Relaxed structures: Pm-3m VTc(110) on Fm-3m Cu(100)

3 cells of VTc(110) on 6 of Cu(100), with [1-11] along [011]; the film is strained by +2.9% and −2.9% in the plane and +0.4% along its normal. The learned potential PET-MAD placed the film on the substrate, for up to three pairs of terminations. DFT then relaxed up to 6 Å on each side of the interface, with the rest of the substrate held and the rest of the film rigid, and the same atoms of each slab alone.

The interface (42 Cu, 18 Tc and 18 V atoms), relaxed in r2SCAN+rVV10:
78
Lattice="5.0479 0 0 0 7.5718 0 0 0 38.4" pbc="T T F"
Cu 0 2.523 7.658
Cu 2.524 2.523 7.658
Cu 0 5.047 7.658
Cu 2.524 5.047 7.658
Cu 0 7.57 7.658
Cu 2.524 7.57 7.658
Cu 1.261 1.261 9.376
Cu 3.785 1.261 9.376
Cu 1.261 3.784 9.376
Cu 3.785 3.784 9.376
Cu 1.261 6.308 9.376
Cu 3.785 6.308 9.376
Cu 0.001 0.001 11.154
Cu 2.525 0.001 11.154
Cu 0.001 2.525 11.154
Cu 2.525 2.525 11.154
Cu 0.001 5.049 11.154
Cu 2.525 5.049 11.154
Cu 1.262 1.262 12.908
Cu 3.786 1.262 12.908
Cu 1.262 3.786 12.908
Cu 3.786 3.786 12.908
Cu 1.262 6.31 12.908
Cu 3.786 6.31 12.908
Cu 0.018 0.003 14.685
Cu 2.547 0.003 14.686
Cu 0 2.524 14.681
Cu 2.524 2.524 14.679
Cu 2.501 5.045 14.686
Cu 5.03 5.045 14.686
Cu 1.331 1.27 16.458
Cu 3.856 1.271 16.468
Cu 1.191 3.776 16.468
Cu 3.715 3.778 16.458
Cu 1.26 6.317 16.451
Cu 3.788 6.304 16.45
Cu 2.747 0.018 18.243
Cu 2.306 5.029 18.24
Cu 0.24 0.004 18.276
Cu 2.519 2.524 18.291
Cu 5.043 2.524 18.255
Cu 4.814 5.046 18.272
V 1.59 1.261 20.327
Tc 4.117 1.256 20.318
Tc 0.909 3.797 20.32
V 3.436 3.791 20.328
Tc 2.505 6.312 20.424
V 5.027 6.313 20.449
Tc 0.806 0.016 22.449
Tc 2.511 2.526 22.434
V 5.035 2.526 22.435
Tc 4.212 5.037 22.449
V 3.327 0.017 22.454
V 1.691 5.036 22.453
V 1.666 1.271 24.575
Tc 4.19 1.269 24.569
Tc 0.83 3.784 24.569
V 3.354 3.783 24.575
Tc 2.51 6.312 24.565
V 5.034 6.313 24.572
Tc 0.827 0.002 26.695
V 3.35 0.003 26.686
Tc 2.51 2.526 26.695
V 5.033 2.527 26.686
Tc 4.192 5.05 26.695
V 1.668 5.051 26.686
V 1.67 1.269 28.812
Tc 4.192 1.265 28.789
Tc 0.827 3.789 28.789
V 3.353 3.793 28.812
Tc 2.51 6.313 28.789
V 5.035 6.316 28.812
Tc 0.828 0 30.82
V 3.35 0.002 30.842
Tc 2.51 2.524 30.82
V 5.032 2.526 30.842
Tc 4.193 5.048 30.82
V 1.667 5.05 30.842

The strained slab of Pm-3m VTc(110) alone (18 Tc and 18 V atoms), relaxed in r2SCAN+rVV10:
36
Lattice="5.0479 0 0 0 7.5718 0 0 0 24" pbc="T T F"
V 1.667 1.264 6.773
Tc 4.191 1.263 6.761
Tc 0.826 3.787 6.761
V 3.35 3.788 6.773
Tc 2.509 6.311 6.761
V 5.032 6.312 6.773
Tc 0.826 0.002 8.808
V 3.35 0.002 8.791
Tc 2.509 2.526 8.808
V 5.033 2.526 8.791
V 1.668 5.05 8.791
Tc 4.191 5.049 8.808
V 1.668 1.264 10.938
Tc 4.191 1.263 10.93
Tc 0.826 3.787 10.93
V 3.35 3.788 10.938
Tc 2.509 6.311 10.93
V 5.033 6.312 10.938
V 3.349 0.002 13.046
V 5.032 2.526 13.046
V 1.667 5.05 13.046
Tc 0.826 0.001 13.055
Tc 2.509 2.525 13.055
Tc 4.191 5.049 13.055
Tc 4.191 1.264 15.15
Tc 0.826 3.788 15.15
Tc 2.509 6.312 15.15
V 1.669 1.268 15.172
V 3.352 3.791 15.172
V 5.034 6.315 15.172
V 3.349 0.001 17.203
Tc 2.51 2.523 17.18
V 5.032 2.525 17.203
V 1.666 5.049 17.203
Tc 4.192 5.046 17.18
Tc 0.827 7.57 17.18
